Relaxed structures from a DFT study of one Y atom on free-standing pristine monolayer 1T-TiS2

They can include metastable forms and reference structures, such as a clean host or a free molecule. Learned potentials proposed many of the starting structures, and made any amorphous part.

A slab (S32Ti16Y), relaxed in r2SCAN+rVV10:
49
Lattice="13.645 0 0 -6.8225 11.8169 0 0 0 17" pbc="T T F"
S 0.796 2.491 6.423
S 4.246 2.485 6.427
S 7.662 2.5 6.378
S 11.015 2.503 6.373
S -0.888 5.439 6.415
S 2.523 5.44 6.423
S 5.935 5.436 6.411
S 9.341 5.409 6.378
S -2.594 8.37 6.425
S 0.819 8.39 6.429
S 4.226 8.389 6.423
S 7.646 8.374 6.426
S 2.521 11.343 6.415
S -0.871 11.355 6.425
S 5.916 11.359 6.423
S -4.297 11.343 6.498
Ti 2.514 1.608 7.737
Ti -2.505 10.309 7.744
Ti 7.54 10.312 7.737
Ti 9.345 1.504 7.848
Ti 6.075 1.562 7.801
Ti 12.606 1.584 7.801
Ti 7.646 4.448 7.846
Ti 11.045 4.449 7.848
Ti 0.792 4.48 7.829
Ti 4.241 4.477 7.822
Ti 9.36 7.252 7.801
Ti -0.869 7.379 7.838
Ti 2.526 7.404 7.811
Ti 5.918 7.382 7.822
Ti 0.85 10.356 7.838
Ti 4.191 10.367 7.829
S 2.522 3.469 9.241
S 5.946 3.474 9.246
S 4.225 6.423 9.249
S 7.639 6.407 9.246
S 5.933 9.375 9.241
S 7.647 0.515 9.259
S 11.035 0.517 9.258
S 0.734 0.561 9.277
S 4.308 0.556 9.279
S -0.9 3.478 9.258
S 9.34 3.47 9.259
S -2.593 6.414 9.259
S 0.82 6.422 9.256
S -4.297 9.285 9.279
S -0.889 9.376 9.25
S 2.523 9.373 9.256
Y -4.305 11.348 10.627

A slab (S32Ti16Y), relaxed in r2SCAN+rVV10:
49
Lattice="13.645 0 0 -6.8225 11.8169 0 0 0 17" pbc="T T F"
S 0.877 2.47 6.423
S 4.293 2.485 6.377
S 7.648 2.487 6.373
S 11.073 2.474 6.423
S -0.845 5.424 6.422
S 2.567 5.422 6.411
S 5.973 5.392 6.377
S 9.389 5.423 6.414
S -2.548 8.374 6.427
S 0.858 8.374 6.421
S 4.278 8.361 6.425
S 7.683 8.355 6.422
S -4.238 11.34 6.422
S -0.846 11.329 6.412
S 2.549 11.345 6.421
S 5.981 11.328 6.494
Ti -0.851 1.588 7.734
Ti -5.869 10.292 7.743
Ti 4.174 10.3 7.735
Ti 2.702 1.549 7.799
Ti 5.976 1.489 7.846
Ti 9.24 1.57 7.8
Ti 4.277 4.433 7.845
Ti 7.679 4.433 7.848
Ti -2.572 4.462 7.828
Ti 0.871 4.465 7.82
Ti 5.991 7.237 7.798
Ti -4.235 7.361 7.836
Ti -0.844 7.393 7.81
Ti 2.55 7.369 7.821
Ti -2.518 10.344 7.834
Ti 0.825 10.353 7.827
S -0.845 3.453 9.239
S 2.578 3.459 9.244
S 0.857 6.409 9.247
S 4.272 6.393 9.244
S -4.257 9.361 9.247
S 2.564 9.361 9.239
S 0.94 0.54 9.277
S 4.279 0.5 9.256
S 7.668 0.502 9.255
S 11.012 0.545 9.278
S 5.972 3.455 9.257
S 9.377 3.464 9.257
S -2.549 6.408 9.255
S 7.683 6.4 9.257
S 5.979 9.269 9.275
S -0.845 9.359 9.253
Y 5.973 11.331 10.627

A slab (S32Ti16Y), relaxed in r2SCAN+rVV10:
49
Lattice="13.645 0 0 -6.8225 11.8169 0 0 0 17" pbc="T T F"
S 4.274 2.503 6.35
S 11.012 2.501 6.337
S 5.948 5.402 6.35
S 9.342 5.396 6.343
S 7.651 8.362 6.35
S -4.26 11.365 6.35
S -0.847 11.383 6.343
S 2.496 11.384 6.337
S 5.907 11.371 6.349
S 0.824 2.479 6.39
S 7.645 2.489 6.373
S -0.883 5.438 6.361
S 2.539 5.438 6.362
S -2.585 8.395 6.387
S 0.827 8.401 6.362
S 4.243 8.402 6.391
Ti 7.634 10.373 7.519
Ti 2.637 1.578 7.715
Ti 12.64 1.603 7.724
Ti 5.93 7.283 7.715
Ti 9.39 7.267 7.732
Ti -2.443 10.406 7.731
Ti 4.088 10.424 7.725
Ti 5.988 1.519 7.823
Ti 9.311 1.527 7.814
Ti 7.657 4.409 7.823
Ti 0.817 4.467 7.752
Ti 4.223 4.465 7.797
Ti 11.062 4.462 7.795
Ti -0.868 7.404 7.762
Ti 2.519 7.413 7.753
Ti 0.823 10.36 7.796
S 4.24 0.519 9.184
S 7.644 0.516 9.232
S 11.046 0.526 9.189
S 0.823 0.551 9.183
S -0.88 3.477 9.196
S 2.533 3.471 9.187
S 5.937 3.475 9.221
S 9.353 3.476 9.232
S -2.582 6.427 9.203
S 0.827 6.426 9.185
S 4.24 6.425 9.188
S 7.649 6.423 9.184
S -4.26 9.363 9.185
S -0.879 9.378 9.203
S 2.527 9.378 9.197
S 5.913 9.367 9.183
Y 7.654 10.363 10.664
